Relaxed structures from a DFT study of N2 adsorbed on Rh(111) precovered with 9.9 O per nm²

They can include metastable forms and reference structures, such as a clean host or a free molecule. Learned potentials proposed many of the starting structures, and made any amorphous part.

A slab (N2O10Rh64), relaxed in rev-vdW-DF2 with the first 32 atoms held:
76
Lattice="10.7803 0 0 -5.3901 9.336 0 0 0 22.5" pbc="T T F"
Rh 0 1.556 6
Rh 2.695 1.556 6
Rh 5.39 1.556 6
Rh 8.085 1.556 6
Rh -1.347 3.89 6
Rh 1.347 3.89 6
Rh 4.043 3.89 6
Rh 6.738 3.89 6
Rh -2.695 6.224 6
Rh 0 6.224 6
Rh 2.695 6.224 6
Rh 5.39 6.224 6
Rh -4.043 8.558 6
Rh -1.348 8.558 6
Rh 1.348 8.558 6
Rh 4.043 8.558 6
Rh 1.347 0.778 8.2
Rh 4.043 0.778 8.2
Rh 6.738 0.778 8.2
Rh 9.433 0.778 8.2
Rh 0 3.112 8.2
Rh 2.695 3.112 8.2
Rh 5.39 3.112 8.2
Rh 8.085 3.112 8.2
Rh -1.347 5.446 8.2
Rh 1.347 5.446 8.2
Rh 4.043 5.446 8.2
Rh 6.738 5.446 8.2
Rh -2.695 7.78 8.2
Rh 0 7.78 8.2
Rh 2.695 7.78 8.2
Rh 5.39 7.78 8.2
Rh -1.345 7 10.343
Rh -2.691 9.331 10.345
Rh 5.394 0.002 10.384
Rh -1.347 2.332 10.402
Rh 1.335 2.335 10.364
Rh 4.047 2.332 10.379
Rh 6.744 2.332 10.358
Rh -0.008 4.66 10.385
Rh 2.696 4.662 10.374
Rh 5.401 4.675 10.377
Rh 8.068 4.672 10.388
Rh -4.037 6.997 10.427
Rh 1.351 6.995 10.35
Rh 4.039 7.011 10.377
Rh -5.386 9.33 10.354
Rh 2.698 9.333 10.397
Rh 2.695 1.594 12.534
Rh -1.346 8.574 12.542
Rh 5.294 1.51 12.635
Rh 0.018 1.604 12.638
Rh -1.339 3.898 12.61
Rh 1.335 3.863 12.634
Rh 3.982 3.878 12.587
Rh 0.045 6.211 12.624
Rh 2.635 6.231 12.608
Rh 1.316 8.487 12.604
Rh 4.051 8.545 12.637
Rh 6.692 3.924 12.68
Rh -2.683 6.22 12.688
Rh 5.397 6.196 12.667
Rh 8.021 1.551 12.766
Rh -4.012 8.582 12.849
O 9.466 0.771 13.845
O 5.278 3.076 13.848
O 3.954 5.416 13.841
O 6.607 0.666 13.864
O 1.451 0.952 13.895
O 8.088 3.186 13.872
O -1.268 5.429 13.87
O 1.332 7.007 13.934
O 5.335 7.713 13.903
O -2.52 7.815 13.895
N 1.359 3.889 14.621
N 1.373 3.923 15.73

A slab (N2O10Rh64), relaxed in rev-vdW-DF2 with the first 32 atoms held:
76
Lattice="10.7803 0 0 -5.3901 9.336 0 0 0 22.5" pbc="T T F"
Rh 0 1.556 6
Rh 2.695 1.556 6
Rh 5.39 1.556 6
Rh 8.085 1.556 6
Rh -1.347 3.89 6
Rh 1.347 3.89 6
Rh 4.043 3.89 6
Rh 6.738 3.89 6
Rh -2.695 6.224 6
Rh 0 6.224 6
Rh 2.695 6.224 6
Rh 5.39 6.224 6
Rh -4.043 8.558 6
Rh -1.348 8.558 6
Rh 1.348 8.558 6
Rh 4.043 8.558 6
Rh 1.347 0.778 8.2
Rh 4.043 0.778 8.2
Rh 6.738 0.778 8.2
Rh 9.433 0.778 8.2
Rh 0 3.112 8.2
Rh 2.695 3.112 8.2
Rh 5.39 3.112 8.2
Rh 8.085 3.112 8.2
Rh -1.347 5.446 8.2
Rh 1.347 5.446 8.2
Rh 4.043 5.446 8.2
Rh 6.738 5.446 8.2
Rh -2.695 7.78 8.2
Rh 0 7.78 8.2
Rh 2.695 7.78 8.2
Rh 5.39 7.78 8.2
Rh -1.352 7.001 10.348
Rh 8.096 0.004 10.375
Rh 1.342 2.333 10.354
Rh 4.042 2.329 10.375
Rh 6.747 2.341 10.371
Rh 9.431 2.332 10.364
Rh -0.004 4.663 10.356
Rh 2.698 4.667 10.383
Rh 5.394 4.676 10.352
Rh 8.082 4.67 10.408
Rh -4.039 7.001 10.434
Rh 1.348 6.993 10.373
Rh 4.05 7.001 10.354
Rh -2.698 9.331 10.35
Rh 0.003 9.329 10.368
Rh 5.389 9.329 10.409
Rh 2.679 1.588 12.536
Rh 0.015 6.21 12.534
Rh 5.32 1.508 12.607
Rh -0.041 1.598 12.625
Rh 3.982 3.838 12.612
Rh 6.699 3.848 12.646
Rh -1.337 3.851 12.637
Rh 1.359 3.901 12.622
Rh 2.615 6.199 12.607
Rh 1.263 8.534 12.606
Rh 3.99 8.549 12.641
Rh -1.323 8.582 12.551
Rh 8.107 1.571 12.653
Rh -2.636 6.224 12.806
Rh -4.025 8.621 12.814
Rh 5.38 6.224 12.88
O 6.7 0.76 13.831
O 5.301 3.028 13.847
O 2.574 7.748 13.838
O 1.393 0.973 13.881
O 9.421 2.338 13.943
O 6.788 5.326 13.924
O -1.159 5.406 13.882
O 3.878 5.355 13.868
O -2.52 7.888 13.906
O 5.305 7.889 13.93
N 1.317 3.883 14.606
N 1.299 3.874 15.717

A slab (N2O10Rh64), relaxed in rev-vdW-DF2 with the first 32 atoms held:
76
Lattice="10.7803 0 0 -5.3901 9.336 0 0 0 22.5" pbc="T T F"
Rh 0 1.556 6
Rh 2.695 1.556 6
Rh 5.39 1.556 6
Rh 8.085 1.556 6
Rh -1.347 3.89 6
Rh 1.347 3.89 6
Rh 4.043 3.89 6
Rh 6.738 3.89 6
Rh -2.695 6.224 6
Rh 0 6.224 6
Rh 2.695 6.224 6
Rh 5.39 6.224 6
Rh -4.043 8.558 6
Rh -1.348 8.558 6
Rh 1.348 8.558 6
Rh 4.043 8.558 6
Rh 1.347 0.778 8.2
Rh 4.043 0.778 8.2
Rh 6.738 0.778 8.2
Rh 9.433 0.778 8.2
Rh 0 3.112 8.2
Rh 2.695 3.112 8.2
Rh 5.39 3.112 8.2
Rh 8.085 3.112 8.2
Rh -1.347 5.446 8.2
Rh 1.347 5.446 8.2
Rh 4.043 5.446 8.2
Rh 6.738 5.446 8.2
Rh -2.695 7.78 8.2
Rh 0 7.78 8.2
Rh 2.695 7.78 8.2
Rh 5.39 7.78 8.2
Rh -1.352 7 10.335
Rh 5.382 0.004 10.381
Rh -1.337 2.332 10.385
Rh 1.341 2.333 10.37
Rh 4.044 2.33 10.375
Rh 6.741 2.332 10.353
Rh 0.001 4.663 10.391
Rh 2.694 4.657 10.366
Rh 5.4 4.677 10.376
Rh 8.072 4.673 10.384
Rh -4.039 6.997 10.417
Rh 1.356 6.995 10.37
Rh 4.039 7.019 10.356
Rh -5.379 9.33 10.358
Rh -2.683 9.322 10.387
Rh 2.702 9.332 10.389
Rh 2.706 1.587 12.54
Rh 2.674 6.218 12.539
Rh 0.036 1.61 12.627
Rh 5.305 1.552 12.636
Rh -1.328 3.889 12.591
Rh 1.338 3.895 12.646
Rh 3.972 3.875 12.594
Rh 0.049 6.204 12.623
Rh 1.389 8.502 12.605
Rh 8.061 1.583 12.709
Rh 6.683 3.939 12.677
Rh -2.717 6.202 12.688
Rh 5.372 6.199 12.662
Rh 4.015 8.546 12.651
Rh -1.311 8.565 12.681
Rh -4.035 8.593 12.802
O 6.672 0.724 13.816
O 9.473 0.791 13.833
O -1.277 5.4 13.844
O 3.905 5.444 13.844
O 1.448 0.946 13.885
O 5.282 3.113 13.863
O 8.093 3.19 13.85
O 0.095 7.734 13.868
O 5.322 7.728 13.888
O -2.644 7.763 13.9
N 1.37 3.895 14.628
N 1.37 3.901 15.738

A slab (N2O10Rh64), relaxed in rev-vdW-DF2 with the first 32 atoms held:
76
Lattice="10.7803 0 0 -5.3901 9.336 0 0 0 22.5" pbc="T T F"
Rh 0 1.556 6
Rh 2.695 1.556 6
Rh 5.39 1.556 6
Rh 8.085 1.556 6
Rh -1.347 3.89 6
Rh 1.347 3.89 6
Rh 4.043 3.89 6
Rh 6.738 3.89 6
Rh -2.695 6.224 6
Rh 0 6.224 6
Rh 2.695 6.224 6
Rh 5.39 6.224 6
Rh -4.043 8.558 6
Rh -1.348 8.558 6
Rh 1.348 8.558 6
Rh 4.043 8.558 6
Rh 1.347 0.778 8.2
Rh 4.043 0.778 8.2
Rh 6.738 0.778 8.2
Rh 9.433 0.778 8.2
Rh 0 3.112 8.2
Rh 2.695 3.112 8.2
Rh 5.39 3.112 8.2
Rh 8.085 3.112 8.2
Rh -1.347 5.446 8.2
Rh 1.347 5.446 8.2
Rh 4.043 5.446 8.2
Rh 6.738 5.446 8.2
Rh -2.695 7.78 8.2
Rh 0 7.78 8.2
Rh 2.695 7.78 8.2
Rh 5.39 7.78 8.2
Rh -1.348 2.336 10.326
Rh 4.044 2.337 10.339
Rh -4.043 7.004 10.326
Rh 1.349 7.005 10.339
Rh 5.403 0.006 10.384
Rh 8.08 0 10.414
Rh 1.349 2.329 10.377
Rh 6.737 2.328 10.411
Rh 0.001 4.664 10.379
Rh 2.708 4.675 10.383
Rh 5.385 4.668 10.414
Rh 8.08 4.664 10.351
Rh -1.346 6.997 10.377
Rh 4.041 6.996 10.41
Rh -2.694 9.332 10.379
Rh 5.385 9.332 10.351
Rh 2.606 1.508 12.63
Rh 0.003 1.572 12.56
Rh 1.255 3.842 12.604
Rh -1.338 3.897 12.558
Rh -2.692 6.24 12.56
Rh -0.089 6.176 12.63
Rh -1.439 8.51 12.604
Rh -4.032 8.565 12.558
Rh 5.373 1.525 12.692
Rh 8.074 1.555 12.668
Rh 4.006 3.905 12.688
Rh 6.74 3.901 12.744
Rh 2.678 6.192 12.689
Rh 5.379 6.223 12.665
Rh 1.311 8.573 12.688
Rh 4.045 8.569 12.743
O 3.946 0.704 13.846
O 2.586 3.071 13.839
O 1.252 5.373 13.846
O -0.109 7.74 13.84
O 9.517 0.87 13.865
O 5.347 3.091 13.894
O 8.203 3.149 13.861
O 6.821 5.539 13.865
O 2.652 7.76 13.894
O 5.509 7.817 13.86
N 4.126 5.626 16
N 4.294 6.301 16.853

A slab (N2O10Rh64), relaxed in rev-vdW-DF2 with the first 32 atoms held:
76
Lattice="10.7803 0 0 -5.3901 9.336 0 0 0 22.5" pbc="T T F"
Rh 0 1.556 6
Rh 2.695 1.556 6
Rh 5.39 1.556 6
Rh 8.085 1.556 6
Rh -1.347 3.89 6
Rh 1.347 3.89 6
Rh 4.043 3.89 6
Rh 6.738 3.89 6
Rh -2.695 6.224 6
Rh 0 6.224 6
Rh 2.695 6.224 6
Rh 5.39 6.224 6
Rh -4.043 8.558 6
Rh -1.348 8.558 6
Rh 1.348 8.558 6
Rh 4.043 8.558 6
Rh 1.347 0.778 8.2
Rh 4.043 0.778 8.2
Rh 6.738 0.778 8.2
Rh 9.433 0.778 8.2
Rh 0 3.112 8.2
Rh 2.695 3.112 8.2
Rh 5.39 3.112 8.2
Rh 8.085 3.112 8.2
Rh -1.347 5.446 8.2
Rh 1.347 5.446 8.2
Rh 4.043 5.446 8.2
Rh 6.738 5.446 8.2
Rh -2.695 7.78 8.2
Rh 0 7.78 8.2
Rh 2.695 7.78 8.2
Rh 5.39 7.78 8.2
Rh -1.347 7.006 10.326
Rh -2.698 9.331 10.349
Rh 8.095 0.003 10.382
Rh 1.331 2.333 10.365
Rh 4.037 2.33 10.363
Rh 6.742 2.332 10.357
Rh 9.432 2.329 10.405
Rh -0.009 4.654 10.368
Rh 2.689 4.666 10.381
Rh 5.398 4.677 10.374
Rh 8.07 4.673 10.386
Rh -4.039 6.998 10.418
Rh 1.35 6.995 10.37
Rh 4.043 7.011 10.359
Rh 0.006 9.335 10.38
Rh 5.386 9.322 10.391
Rh 2.689 1.593 12.523
Rh 0.015 6.211 12.542
Rh 5.282 1.524 12.613
Rh 0.023 1.608 12.625
Rh -1.319 3.907 12.615
Rh 1.336 3.885 12.646
Rh 3.985 3.854 12.569
Rh 2.633 6.188 12.6
Rh 1.247 8.493 12.614
Rh -1.329 8.569 12.557
Rh 6.704 3.931 12.672
Rh -2.676 6.223 12.681
Rh 5.408 6.185 12.673
Rh 8.027 1.558 12.781
Rh -4.012 8.596 12.8
Rh 4.009 8.531 12.852
O 5.289 3.079 13.836
O 3.965 5.375 13.821
O 6.568 0.692 13.853
O 1.454 0.947 13.882
O 9.491 0.869 13.895
O 8.092 3.216 13.87
O -1.219 5.473 13.861
O 2.512 7.678 13.887
O 5.432 7.681 13.932
O -2.529 7.818 13.882
N 1.339 3.902 14.627
N 1.349 3.915 15.738
